Relaxed point defects in Bi2KNaTi4O12 (R3)

Each is one defect in a periodic cell, named by the atoms that it adds and removes. Nearby atoms may have rearranged, and its site needn't be the most stable one. Unless it was free, the lattice is the bulk crystal's, which may come from another functional.

Bi in place of one K atom (Bi15K6Na7O84Ti28, charge +2), relaxed in r2SCAN:
140
Lattice="-2.7538 -7.9496 9.1743 -8.2614 -1.5899 -9.1743 5.5076 -6.3597 -9.1743" pbc="T T T"
Ti -2.761 -7.947 -18.22
Bi -2.762 -7.947 -14.394
O -1.59 -8.983 -12.712
O -4.239 -8.441 -12.711
O -2.446 -6.419 -12.712
Na -2.764 -11.132 -12.305
Na -5.51 -6.352 -12.307
Na 0 -6.36 -12.304
Ti -2.759 -7.949 -11.273
O -3.977 -12.178 -10.361
O -3.071 -9.543 -10.371
O -1.217 -7.431 -10.368
O -3.973 -6.877 -10.368
O 1.516 -6.89 -10.36
O -5.804 -4.78 -10.363
Bi -5.5 -9.517 -9.844
Bi -0.04 -9.531 -9.843
Bi -2.757 -4.793 -9.845
Ti -2.793 -11.159 -9.086
Ti 0.035 -6.368 -9.085
Ti -5.533 -6.314 -9.089
O -4.243 -10.414 -8.152
O 0.119 -8.002 -8.153
O -4.149 -5.433 -8.154
O -4.145 -14.973 -8.122
O -2.632 -12.769 -8.126
O 1.217 -10.415 -8.127
O -6.884 -10.155 -8.128
O -1.485 -10.074 -8.144
O -5.232 -7.989 -8.143
O -1.552 -5.781 -8.143
O -6.996 -5.649 -8.126
O 4.018 -5.635 -8.123
O 1.351 -5.427 -8.126
O -2.611 -3.272 -8.126
O -8.15 -3.237 -8.122
K -5.509 -12.721 -7.877
K 2.746 -7.941 -7.877
K -5.519 -3.183 -7.878
Bi -2.77 -7.941 -7.6
Ti -5.574 -9.567 -6.663
Ti 0.045 -9.573 -6.662
Ti -2.755 -4.699 -6.664
Ti -2.756 -14.323 -6.615
Ti -8.284 -4.764 -6.615
Ti 2.758 -4.757 -6.615
O -3.898 -8.977 -5.882
O -1.297 -8.419 -5.882
O -3.079 -6.446 -5.884
O -6.735 -13.78 -5.694
O -1.23 -13.796 -5.697
O -3.955 -13.254 -5.691
O -5.784 -11.093 -5.688
O -0.339 -11.101 -5.712
O 1.478 -9 -5.685
O -6.701 -8.468 -5.711
O 4.278 -8.476 -5.696
O -8.584 -6.349 -5.698
O 2.437 -6.332 -5.693
O -6.756 -4.259 -5.691
O -1.238 -4.275 -5.71
O -3.968 -3.753 -5.686
O 1.54 -3.701 -5.697
O -5.817 -1.59 -5.697
Bi -2.752 -11.19 -5.222
Bi 2.758 -11.133 -5.202
Bi -5.576 -6.334 -5.223
Bi 0.041 -6.318 -5.223
Bi -2.764 -1.571 -5.201
Ti -5.51 -12.727 -4.408
Ti 0.004 -12.723 -4.419
Ti -8.28 -7.955 -4.419
Ti -2.761 -7.948 -4.389
Ti 2.752 -7.939 -4.409
Ti -5.525 -3.177 -4.409
Ti -0.009 -3.166 -4.418
O -2.453 -9.594 -3.577
O -4.339 -7.391 -3.578
O -1.487 -6.858 -3.577
O -7.085 -12.152 -3.533
O -1.584 -12.159 -3.538
O -4.229 -11.638 -3.525
O 1.266 -11.625 -3.531
O -7.959 -9.595 -3.53
O 3.045 -9.592 -3.532
O 1.172 -7.374 -3.527
O -6.995 -6.86 -3.537
O -5.221 -4.831 -3.527
O 0.301 -4.824 -3.537
O -1.586 -2.622 -3.531
O -4.237 -2.098 -3.531
Na -5.52 -9.55 -3.102
Na 0.011 -9.537 -3.103
Na -2.767 -4.757 -3.104
Ti -8.262 -11.118 -2.087
Ti -2.759 -11.133 -2.086
Ti 2.737 -11.128 -2.087
Ti -5.518 -6.357 -2.087
Ti -0.005 -6.355 -2.087
Ti -2.756 -1.598 -2.086
O -3.063 -12.721 -1.155
O 2.456 -12.724 -1.175
O -6.735 -10.595 -1.167
O -1.23 -10.571 -1.182
O -9.495 -10.075 -1.171
O -3.989 -10.078 -1.186
O 1.521 -10.072 -1.166
O -5.788 -7.962 -1.183
O -0.294 -7.952 -1.19
O -3.985 -5.818 -1.189
O 1.53 -5.833 -1.151
O -6.735 -5.298 -1.152
O -1.251 -5.316 -1.181
O -3.052 -3.183 -1.169
O -1.227 -1.052 -1.173
Bi 0.013 -12.7 -0.623
Bi -8.265 -7.974 -0.623
Bi -2.764 -7.946 -0.62
Bi -0.042 -3.165 -0.624
Ti -5.507 -9.544 0.112
Ti -0.007 -9.528 0.112
Ti -2.775 -4.771 0.113
O 0.122 -11.165 1.046
O -6.986 -8.835 1.044
O -1.477 -8.808 1.047
O -4.146 -8.627 1.048
O -2.655 -6.409 1.048
O -1.415 -3.843 1.045
K -2.744 -11.121 1.289
K -5.517 -6.375 1.289
K -0.023 -6.347 1.289
Ti -2.761 -7.947 2.562
O -3.085 -9.526 3.479
O -1.229 -7.444 3.481
O -3.961 -6.874 3.48
Bi -0.022 -9.547 3.972
O -1.484 -10.034 5.638
O -5.203 -8.008 5.637
O -1.59 -5.8 5.636
Na -2.758 -7.948 6.065

Na in place of one Bi atom (Bi13K7Na8O84Ti28, charge -2), relaxed in r2SCAN:
140
Lattice="-2.7538 -7.9496 9.1743 -8.2614 -1.5899 -9.1743 5.5076 -6.3597 -9.1743" pbc="T T T"
Ti -2.757 -7.949 -18.203
O -3.964 -5.827 -14.837
Na -2.754 -7.95 -14.458
O -1.502 -8.993 -12.518
O -4.285 -8.509 -12.518
O -2.476 -6.342 -12.517
Na -2.757 -11.105 -12.253
Na -5.486 -6.369 -12.254
Na -0.022 -6.374 -12.254
Ti -2.757 -7.948 -11.301
O -3.984 -12.174 -10.321
O -3.057 -9.54 -10.284
O -1.224 -7.421 -10.281
O -3.977 -6.89 -10.282
O 1.52 -6.904 -10.322
O -5.792 -4.772 -10.324
Bi -5.473 -9.52 -9.787
Bi -0.041 -9.511 -9.788
Bi -2.763 -4.811 -9.788
Ti -2.765 -11.121 -9.026
Ti -5.501 -6.355 -9.026
Ti -0.005 -6.369 -9.026
O -4.145 -14.975 -8.093
O -2.642 -12.774 -8.101
O -4.243 -10.416 -8.085
O 1.266 -10.417 -8.105
O -6.903 -10.195 -8.105
O -1.395 -10.199 -8.109
O -5.386 -8.001 -8.108
O 0.128 -8.004 -8.085
O -6.99 -5.633 -8.101
O -1.485 -5.644 -8.109
O 4.026 -5.637 -8.095
O -4.148 -5.424 -8.085
O 1.367 -5.437 -8.102
O -8.146 -3.232 -8.094
O -2.627 -3.233 -8.106
K -2.756 -7.949 -7.85
K -5.502 -12.717 -7.838
K 2.747 -7.942 -7.838
K -5.513 -3.186 -7.838
Ti -2.785 -14.356 -6.559
Ti -5.519 -9.532 -6.582
Ti -0.002 -9.549 -6.582
Ti -2.746 -4.763 -6.582
Ti 2.81 -4.77 -6.559
Ti -8.291 -4.717 -6.559
O -1.241 -13.823 -5.662
O -5.832 -11.088 -5.67
O -0.324 -11.135 -5.68
O -3.98 -9.026 -5.667
O 1.504 -9.047 -5.668
O -6.727 -8.459 -5.678
O -1.208 -8.471 -5.667
O 4.273 -8.467 -5.663
O -8.595 -6.321 -5.663
O -3.073 -6.349 -5.669
O -1.21 -4.252 -5.678
O -3.933 -3.711 -5.669
O 1.577 -3.702 -5.663
O -5.817 -1.602 -5.664
O -3.96 -13.251 -5.634
O 2.441 -6.341 -5.636
O -6.745 -4.253 -5.634
Bi -8.225 -11.146 -5.177
Bi -2.803 -11.139 -5.172
Bi 2.746 -11.084 -5.177
Bi 0.032 -6.391 -5.172
Bi -5.499 -6.313 -5.171
Bi -2.792 -1.614 -5.177
Ti -5.504 -12.834 -4.365
Ti -0.006 -12.727 -4.401
Ti -8.27 -7.942 -4.401
Ti -2.755 -7.948 -4.396
Ti 2.85 -7.886 -4.365
Ti 0.007 -3.177 -4.402
Ti -5.612 -3.127 -4.365
O -7.107 -12.155 -3.511
O -1.585 -12.171 -3.513
O -4.23 -11.612 -3.513
O 1.266 -11.632 -3.51
O -7.956 -9.588 -3.509
O -2.443 -9.593 -3.504
O 3.067 -9.614 -3.511
O -4.334 -7.396 -3.505
O 1.157 -7.393 -3.515
O -1.486 -6.855 -3.503
O -6.996 -6.849 -3.512
O -5.19 -4.839 -3.514
O 0.318 -4.824 -3.512
O -1.573 -2.624 -3.51
O -4.221 -2.074 -3.51
Na -5.507 -9.551 -3.104
Na 0.009 -9.531 -3.105
Na -2.764 -4.764 -3.101
Ti -8.263 -11.128 -2.067
Ti -2.762 -11.134 -2.073
Ti 2.752 -11.128 -2.067
Ti 0.006 -6.361 -2.073
Ti -5.511 -6.35 -2.073
Ti -2.756 -1.589 -2.068
O -3.045 -12.73 -1.155
O -6.734 -10.583 -1.158
O -1.226 -10.594 -1.153
O -3.987 -10.078 -1.155
O 1.518 -10.079 -1.158
O -5.802 -7.95 -1.154
O -0.29 -7.955 -1.158
O -3.98 -5.815 -1.156
O 1.534 -5.814 -1.153
O -6.746 -5.305 -1.152
O -1.226 -5.304 -1.152
O -3.04 -3.185 -1.16
O 2.469 -12.725 -1.146
O -9.499 -10.082 -1.143
O -1.227 -1.041 -1.144
Bi -0.015 -12.714 -0.589
Bi -8.26 -7.94 -0.588
Bi -2.759 -7.947 -0.603
Bi -0.003 -3.188 -0.589
Ti -5.511 -9.554 0.14
Ti 0.011 -9.53 0.14
Ti -2.771 -4.759 0.14
O 0.131 -11.18 1.072
O -6.995 -8.832 1.072
O -1.484 -8.82 1.06
O -4.145 -8.611 1.061
O -2.635 -6.413 1.06
O -1.4 -3.833 1.072
K -2.742 -11.134 1.322
K -5.521 -6.367 1.322
K -0.004 -6.344 1.323
Ti -2.756 -7.947 2.593
O -3.055 -9.53 3.494
O -1.233 -7.419 3.496
O -3.974 -6.894 3.495
O -1.485 -10.035 5.674
O -5.195 -8.005 5.673
O -1.582 -5.805 5.673
Na -2.754 -7.948 6.078
